Relaxed structures from a DFT study of a Si dangling bond (backed by three Si) near the interface of Al2O3 on Si(001)

They can include metastable forms and reference structures, such as a clean host or a free molecule. Learned potentials proposed many of the starting structures, and made any amorphous part.

A reaction's end (Al54H4O93Si104), relaxed in r2SCAN:
255
Lattice="10.8885 0 0 0 10.8885 0 0.0498 0.3116 31.9149" pbc="T T T"
O 1.464 4.257 0.032
O 4.05 7.106 0.104
Si 8.376 2.585 0.546
Si 0.245 5.301 0.519
Si 5.118 5.928 0.523
Si 6.019 10.436 0.489
Si 7.755 8.772 0.631
Si 10.707 0.446 0.675
Si 2.577 3.199 0.679
Si 3.052 8.266 0.703
Si 6.882 1.341 1.842
Si 1.397 6.969 1.798
Si 6.824 6.98 1.827
Si 1.45 1.558 1.944
Si 9.581 4.17 1.871
Si 9.511 9.703 1.88
Si 4.122 4.346 1.973
Si 4.327 9.686 1.992
Si 5.537 2.851 3.147
Si 2.865 0.17 3.224
Si 8.228 5.602 3.154
Si 0.058 8.325 3.168
Si 8.23 0.145 3.347
Si 0.033 2.866 3.313
Si 2.729 5.67 3.302
Si 5.565 8.277 3.362
Si 6.884 4.227 4.537
Si 1.447 9.685 4.543
Si 4.181 1.548 4.593
Si 1.41 4.257 4.636
Si 9.584 6.966 4.556
Si 9.597 1.511 4.676
Si 4.134 6.966 4.665
Si 6.905 9.648 4.702
Si 5.526 5.573 5.943
Si 0.109 0.141 5.957
Si 5.519 0.169 5.984
Si 2.804 2.889 5.962
Si 8.227 2.902 5.972
Si 0.052 5.625 5.966
Si 8.277 8.293 6.009
Si 2.782 8.35 5.972
Si 1.455 1.511 7.33
Si 6.887 1.528 7.345
Si 4.174 4.236 7.319
Si 9.595 4.255 7.335
Si 6.883 6.93 7.335
Si 1.435 6.977 7.331
Si 4.147 9.693 7.342
Si 9.646 9.683 7.328
Si 2.801 0.156 8.714
Si 8.276 0.154 8.682
Si 0.075 2.875 8.681
Si 5.524 2.893 8.693
Si 2.824 5.608 8.67
Si 8.249 5.598 8.713
Si 0.099 8.347 8.696
Si 5.524 8.317 8.685
Si 4.187 1.514 10.042
Si 1.455 4.243 10.016
Si 9.61 7.008 10.032
Si 6.915 9.675 10.037
Si 9.612 1.515 10.078
Si 6.893 4.232 10.072
Si 4.177 6.95 10.066
Si 1.437 9.688 10.091
Si 0.115 5.66 11.334
Si 5.596 0.184 11.385
Si 2.804 2.861 11.373
Si 8.226 2.856 11.447
Si 5.577 5.614 11.44
Si 2.814 8.316 11.418
Si 8.254 8.325 11.439
Si 0.053 0.141 11.47
Si 4.216 4.175 12.702
Si 9.587 4.349 12.652
Si 4.243 9.695 12.681
Si 1.483 1.483 12.779
Si 1.434 6.961 12.781
Si 6.9 1.489 12.885
Si 6.949 6.961 12.854
Si 9.559 9.679 12.865
Si 0.203 3.112 13.888
Si 2.889 5.552 13.994
Si 5.567 8.406 14.107
Si 2.91 10.99 14.077
Si 5.488 2.854 14.193
Si 8.332 5.575 14.227
Si 0.039 8.293 14.175
Si 8.187 10.989 14.336
H 9.886 2.539 14.785
Si 4.21 6.958 15.288
Si 1.53 4.25 15.391
Si 1.479 9.702 15.371
Si 6.917 4.162 15.532
Si 4.098 1.492 15.586
Si 9.623 6.97 15.683
Si 6.753 9.665 15.752
Si 9.527 1.358 15.862
Si 2.143 2.314 16.587
Si 2.708 8.15 16.604
Si 0.607 0.511 16.674
Si 5.75 5.853 16.65
Si 0.533 5.845 16.759
Si 7.978 8.09 17.046
Si 5.553 0.421 17.127
Si 7.954 2.68 17.114
O 1.595 7.044 17.143
O 6.884 6.872 17.311
O 6.911 1.381 17.555
H 4.96 5.27 17.752
O 3.608 8.73 17.801
O 2.205 2.525 18.225
O 0.426 5.07 18.19
O 8.516 8.747 18.408
O 8.262 3.348 18.52
O 5.147 0.35 18.757
Al 1.521 0.809 19.127
Al 1.032 3.635 19.236
O 1.483 9.974 19.297
Al 6.969 0.864 19.46
Al 3.688 8.265 19.464
O 8.737 0.602 19.613
O 0.301 2.048 19.628
O 5.399 7.61 19.607
O 2.438 4.701 19.667
O 5.369 4.7 19.84
Al 1.121 6.045 19.786
O 7.886 5.599 19.884
O 2.22 7.459 20.021
Al 8.623 9.62 19.951
Al 6.225 6.15 20.05
O 10.66 7.207 20.119
Al 7.604 3.767 20.189
O 6.538 2.296 20.332
O 6.885 10.137 20.336
Al 4.335 0.2 20.423
O 2.795 1.051 20.44
Al 0.828 8.767 20.375
O 0.172 4.677 20.541
Al 9.815 1.592 20.613
Al 3.864 4.425 20.597
Al 9.103 6.597 20.726
O 4.24 9.388 20.719
O 10.145 9.63 20.819
Al 5.979 8.702 20.984
O 8.068 8.086 21.097
O 9.041 3.106 21.191
O 4.064 3.008 21.626
O 6.085 6.615 21.798
O 5.189 0.712 21.906
O 10.593 0.934 22.039
Al 2.688 1.913 21.989
O 3.399 5.488 22.036
Al 5.793 2.486 22.072
O 6.892 4.047 22.066
O 1.353 9.207 22.129
Al 10.43 4.389 22.15
O 1.44 3.155 22.346
O 9.06 5.661 22.26
Al 10.62 10.038 22.519
O 6.184 9.126 22.747
Al 4.64 6.461 22.773
O 7.322 1.657 22.915
Al 8.189 8.434 22.89
Al 6.634 10.918 22.899
Al 8.289 3.102 22.988
Al 2.15 4.645 22.985
O 0.698 5.607 23.044
Al 7.206 5.565 23.11
O 9.976 8.304 23.194
O 2.124 0.929 23.324
O 3.961 7.951 23.283
O 8.32 10.208 23.252
Al 2.408 8.755 23.414
Al 0.367 1.782 23.542
O 10.029 3.149 23.484
Al 10.882 6.984 23.946
O 5.262 2.73 23.964
O 5.471 5.568 24.009
O 7.636 7.143 23.966
O 10.711 10.833 24.246
O 7.915 4.334 24.328
Al 4.961 9.176 24.279
O 2.961 4.113 24.434
O 5.716 10.824 24.503
O 1.447 7.83 24.583
Al 4.726 4.199 24.71
O 3.184 9.777 24.696
Al 9.097 10.482 24.837
Al 2.137 0.445 25.076
Al 5.059 1.42 25.085
O 1.013 2.043 25.322
O 10.237 6.146 25.357
Al 8.85 5.055 25.595
O 3.43 1.57 25.7
Al 7.379 7.676 25.65
O 5.69 8.292 25.656
O 8.532 9.046 25.71
Al 2.294 3.148 25.858
O 8.542 0.611 26.19
Al 1.972 8.429 26.206
O 1.42 10.212 26.425
O 4.477 4.343 26.489
O 7.71 6.1 26.454
O 5.859 2.017 26.562
O 1.833 4.906 26.565
O 9.853 4.223 26.819
O 3.448 7.44 26.765
Al 0.262 5.739 26.914
Al 3.378 5.704 27.065
Al 7.338 1.372 27.178
O 0.774 7.515 27.19
Al 5.169 8.113 27.425
Al 8.213 9.751 27.372
O 2.723 2.888 27.734
Al 4.714 2.864 27.678
O 7.231 8.291 27.694
Al 0.395 10.864 27.728
Al 9.656 2.976 27.998
O 9.925 9.725 27.966
O 7.945 2.645 28.184
Al 7.6 6.591 28.178
O 7.036 10.889 28.218
O 10.604 1.52 28.335
O 5.637 6.54 28.263
O 4.665 9.423 28.397
Al 10.627 8.133 28.495
O 9.416 6.895 28.552
O 0.497 5.228 28.685
O 4.419 1.352 28.779
O 3.303 5.278 28.849
Al 2.69 1.54 28.946
Al 1.891 4.195 28.86
O 1.786 10.938 28.92
O 5.587 3.773 28.961
Al 5.443 10.754 29.123
O 7.946 5.222 29.298
Al 4.988 5.397 29.415
Al 7.27 3.635 29.536
Al 9.798 5.409 29.622
O 9.892 3.512 29.687
O 1.636 2.695 29.892
O 0.563 8.575 29.895
Al 10.844 2.074 30.173
Al 1.404 9.94 30.366
O 5.713 10.926 30.84
O 0.397 0.429 31.027
O 5.528 5.556 31.029
O 7.532 3.164 31.162
O 10.288 6.014 31.171
H 8.228 8.711 31.161
H 3.441 2.893 31.51
O 2.631 9.627 31.491
O 9.792 1.989 31.884

A reaction's end (Al54H4O93Si104), relaxed in HSE06:
255
Lattice="10.8885 0 0 0 10.8885 0 0.0498 0.3116 31.9149" pbc="T T T"
O 1.427 4.239 0.088
O 4.02 7.102 0.131
Si 0.219 5.296 0.544
Si 5.096 5.933 0.535
Si 6 10.432 0.509
Si 8.368 2.586 0.555
Si 10.693 0.463 0.685
Si 2.546 3.192 0.722
Si 3.024 8.258 0.73
Si 7.733 8.776 0.67
Si 6.864 1.346 1.848
Si 1.37 6.965 1.821
Si 9.549 4.174 1.893
Si 6.792 6.985 1.853
Si 9.493 9.718 1.897
Si 1.419 1.561 1.984
Si 4.103 4.35 1.987
Si 4.301 9.687 2.006
Si 2.84 0.169 3.245
Si 5.516 2.852 3.157
Si 8.195 5.606 3.174
Si 0.032 8.331 3.183
Si 10.887 2.873 3.338
Si 2.707 5.671 3.317
Si 8.207 0.155 3.357
Si 5.536 8.284 3.381
Si 4.157 1.555 4.604
Si 6.853 4.231 4.553
Si 1.382 4.264 4.65
Si 9.555 6.975 4.567
Si 1.419 9.69 4.558
Si 9.562 1.518 4.696
Si 4.103 6.974 4.68
Si 6.88 9.659 4.71
Si 0.077 0.146 5.969
Si 5.494 0.179 5.992
Si 2.774 2.896 5.969
Si 8.194 2.912 5.987
Si 0.022 5.635 5.975
Si 5.493 5.58 5.953
Si 8.248 8.304 6.017
Si 2.751 8.357 5.984
Si 1.421 1.522 7.335
Si 4.136 4.247 7.327
Si 9.564 4.267 7.343
Si 6.852 6.941 7.337
Si 1.401 6.99 7.339
Si 4.119 9.704 7.344
Si 9.614 9.688 7.342
Si 6.853 1.541 7.357
Si 2.768 0.165 8.708
Si 8.248 0.171 8.686
Si 0.042 2.886 8.685
Si 5.485 2.906 8.698
Si 2.784 5.621 8.672
Si 8.215 5.612 8.715
Si 0.064 8.348 8.712
Si 5.495 8.331 8.684
Si 4.138 1.529 10.038
Si 1.413 4.264 10.019
Si 6.884 9.692 10.033
Si 9.58 1.53 10.086
Si 6.857 4.248 10.066
Si 4.145 6.964 10.059
Si 9.578 7.002 10.05
Si 1.404 9.705 10.087
Si 5.556 0.206 11.365
Si 2.753 2.878 11.362
Si 8.189 2.882 11.439
Si 0.051 5.633 11.37
Si 5.544 5.636 11.432
Si 2.777 8.327 11.405
Si 8.228 8.346 11.432
Si 0.044 0.168 11.471
Si 4.178 4.187 12.675
Si 9.555 4.304 12.713
Si 4.204 9.713 12.654
Si 1.405 1.574 12.792
Si 1.401 6.966 12.761
Si 6.918 6.989 12.84
Si 6.864 1.506 12.853
Si 9.533 9.711 12.853
Si 2.904 0.191 14.007
Si 2.808 5.516 13.965
Si 10.834 2.94 14.082
Si 5.561 8.468 14.083
Si 5.464 2.883 14.164
Si 8.281 5.59 14.212
Si 10.879 8.272 14.164
Si 8.198 0.182 14.308
Si 4.23 6.915 15.161
Si 1.248 9.97 15.175
Si 1.444 4.208 15.339
Si 6.865 4.196 15.532
Si 4.097 1.525 15.568
Si 9.575 1.64 15.608
Si 9.586 6.956 15.686
Si 6.784 9.714 15.714
H 2.233 9.282 16.2
Si 2.131 2.315 16.558
Si 5.722 5.891 16.64
Si 0.477 0.618 16.681
Si 0.505 5.801 16.734
Si 2.857 7.911 16.669
Si 7.984 2.724 17.046
Si 7.967 8.119 17.023
Si 5.604 0.464 17.08
O 1.547 7.057 17.053
O 6.837 6.935 17.275
O 6.971 1.397 17.506
H 4.894 5.372 17.745
O 3.702 8.538 17.841
O 2.213 2.496 18.205
O 0.474 5.08 18.197
O 8.521 8.754 18.386
O 8.3 3.351 18.474
O 5.195 0.373 18.708
Al 1.553 0.795 19.123
Al 1.073 3.615 19.232
O 1.54 9.955 19.282
Al 7.024 0.882 19.41
Al 3.714 8.232 19.538
O 8.781 0.599 19.597
O 0.346 2.033 19.644
O 2.465 4.685 19.679
O 5.416 7.581 19.705
O 5.379 4.705 19.829
Al 1.13 6.02 19.8
O 7.911 5.588 19.882
Al 8.652 9.625 19.926
O 2.229 7.438 20.035
Al 6.255 6.123 20.117
O 10.677 7.192 20.121
Al 7.658 3.752 20.151
O 6.577 2.296 20.302
O 6.919 10.155 20.296
Al 4.397 0.233 20.38
O 2.842 1.053 20.419
Al 0.85 8.76 20.364
O 0.203 4.649 20.54
Al 9.849 1.582 20.608
Al 3.891 4.415 20.606
Al 9.117 6.6 20.728
O 4.279 9.428 20.693
O 10.171 9.619 20.802
Al 6.018 8.752 20.964
O 8.076 8.088 21.087
O 9.069 3.094 21.17
O 4.103 2.993 21.623
O 5.233 0.715 21.882
O 6.144 6.542 21.857
O 10.61 0.914 22.035
Al 2.734 1.889 21.983
Al 5.838 2.479 22.056
O 6.928 4.026 22.063
Al 10.45 4.39 22.145
O 3.436 5.469 22.054
O 1.369 9.185 22.122
O 9.091 5.657 22.253
O 1.491 3.129 22.357
Al 10.64 10.02 22.514
O 6.208 9.121 22.729
Al 4.679 6.441 22.798
O 7.352 1.649 22.909
Al 8.202 8.421 22.887
Al 6.657 10.916 22.896
Al 8.319 3.094 22.97
Al 2.178 4.625 22.991
O 0.727 5.591 23.035
Al 7.229 5.547 23.118
O 9.993 8.288 23.181
O 2.148 0.895 23.303
O 3.987 7.945 23.261
O 8.337 10.194 23.251
Al 2.425 8.735 23.407
Al 0.405 1.775 23.516
O 10.061 3.138 23.453
Al 10.901 6.968 23.935
O 5.286 2.718 23.966
O 5.493 5.553 24.047
O 7.663 7.132 23.971
O 10.733 10.812 24.239
O 7.957 4.322 24.319
Al 4.974 9.166 24.27
O 2.977 4.119 24.457
O 5.721 10.813 24.481
O 1.466 7.811 24.575
Al 4.746 4.179 24.721
O 3.193 9.748 24.694
Al 9.12 10.463 24.832
Al 2.144 0.423 25.06
Al 5.076 1.408 25.08
O 1.041 2.027 25.296
O 10.274 6.125 25.352
Al 8.877 5.051 25.59
O 5.707 8.287 25.645
O 3.444 1.545 25.671
Al 7.397 7.67 25.651
O 8.556 9.029 25.702
Al 2.33 3.11 25.853
O 8.536 0.579 26.188
Al 1.991 8.418 26.198
O 7.739 6.093 26.447
O 1.443 10.203 26.43
O 4.504 4.323 26.495
O 5.867 1.989 26.568
O 1.856 4.864 26.628
O 9.871 4.214 26.816
O 3.467 7.423 26.756
Al 0.278 5.731 26.922
Al 3.419 5.689 27.068
Al 7.349 1.353 27.186
O 0.793 7.505 27.184
Al 5.194 8.105 27.42
Al 8.23 9.747 27.356
O 2.768 2.851 27.714
Al 4.741 2.851 27.693
O 7.247 8.28 27.67
Al 0.418 10.855 27.738
O 9.941 9.721 27.946
Al 9.669 2.972 27.997
O 7.96 2.635 28.175
Al 7.621 6.583 28.168
O 7.058 10.874 28.229
O 10.621 1.517 28.328
O 5.657 6.53 28.256
O 4.696 9.411 28.394
Al 10.639 8.132 28.482
O 9.429 6.895 28.552
O 0.502 5.23 28.688
O 4.442 1.343 28.8
Al 1.906 4.195 28.775
O 3.331 5.26 28.839
O 1.799 10.945 28.936
Al 2.713 1.539 28.954
O 5.615 3.767 28.968
Al 5.462 10.738 29.136
O 7.965 5.218 29.289
Al 5.01 5.391 29.418
Al 7.3 3.629 29.535
Al 9.813 5.409 29.625
O 9.896 3.506 29.682
O 1.651 2.716 29.854
O 0.558 8.604 29.877
Al 10.87 2.085 30.166
Al 1.397 9.953 30.381
O 5.714 10.903 30.855
O 0.405 0.456 31.041
O 5.515 5.578 31.037
O 7.539 3.172 31.165
O 10.286 6.003 31.181
H 8.208 8.71 31.205
H 3.386 2.867 31.549
O 2.598 9.617 31.521
O 9.789 2.003 31.896
